Relaxed structures: P63/mmc Tm(0001) on Fm-3m HoTe(100)

5 cells of Tm(0001) on 3 of HoTe(100), with [1-100] along [001]; the film is strained by +3.0% and −0.9% in the plane and −0.8% along its normal. The learned potential PET-MAD placed the film on the substrate, for up to three pairs of terminations. DFT then relaxed up to 6 Å on each side of the interface, with the rest of the substrate held and the rest of the film rigid, and the same atoms of each slab alone.

The interface (Ho12Te12Tm25), relaxed in r2SCAN+rVV10:
49
Lattice="4.3053 4.3053 0 -8.6106 4.3053 0 0 0 38.4" pbc="T T F"
Te -4.296 4.272 7.232
Te 0.009 4.272 7.232
Te -4.296 8.578 7.232
Ho -2.144 2.12 7.921
Ho -6.449 6.425 7.921
Ho -2.144 6.425 7.921
Ho -4.297 4.268 10.338
Ho 0.009 4.268 10.338
Ho -4.297 8.573 10.338
Te -2.144 2.118 10.881
Te -6.449 6.424 10.881
Te -2.144 6.424 10.881
Te -4.299 4.263 13.531
Te -0.003 4.281 13.527
Te -4.293 8.585 13.524
Ho -2.131 2.105 14.173
Ho -6.453 6.435 14.213
Ho -2.166 6.435 14.17
Ho 0.052 4.253 16.545
Ho -4.316 4.321 16.552
Ho -4.352 8.535 16.556
Te -2.142 2.184 17.234
Te -2.086 6.433 17.23
Te -6.536 6.345 17.302
Tm -0.133 2.292 19.662
Tm -6.29 4.135 19.668
Tm -2.751 4.794 19.764
Tm 0.516 5.834 19.762
Tm -5.347 7.54 19.858
Tm -1.691 0.912 22.449
Tm -6.839 6.038 22.447
Tm -4.289 3.465 22.473
Tm -0.804 4.29 22.473
Tm -3.362 6.885 22.451
Tm -0.208 2.344 25.187
Tm -6.236 4.066 25.187
Tm -2.791 4.927 25.187
Tm 0.653 5.788 25.187
Tm -5.375 7.511 25.187
Tm -1.674 0.871 28.063
Tm -4.257 3.454 28.063
Tm -0.813 4.315 28.063
Tm -6.841 6.037 28.063
Tm -3.396 6.899 28.063
Tm -0.201 2.336 30.823
Tm -6.229 4.058 30.823
Tm -2.784 4.919 30.823
Tm 0.66 5.78 30.823
Tm -5.367 7.502 30.823

The strained slab of P63/mmc Tm(0001) alone (Tm25), relaxed in r2SCAN+rVV10:
25
Lattice="4.3053 4.3053 0 -8.6106 4.3053 0 0 0 25.6" pbc="T T F"
Tm -0.229 2.341 7.377
Tm -6.256 4.064 7.375
Tm -2.812 4.926 7.377
Tm 0.633 5.786 7.376
Tm -5.395 7.508 7.377
Tm -1.698 0.861 10.062
Tm -4.28 3.444 10.061
Tm -0.836 4.305 10.061
Tm -6.864 6.027 10.061
Tm -3.42 6.888 10.061
Tm -0.23 2.329 12.813
Tm -6.257 4.051 12.813
Tm -2.813 4.912 12.813
Tm 0.631 5.774 12.813
Tm -5.396 7.496 12.813
Tm -1.696 0.856 15.689
Tm -4.279 3.439 15.689
Tm -0.835 4.301 15.689
Tm -6.862 6.023 15.689
Tm -3.418 6.884 15.689
Tm -0.223 2.321 18.449
Tm -6.25 4.043 18.449
Tm -2.806 4.904 18.449
Tm 0.638 5.765 18.449
Tm -5.389 7.487 18.449
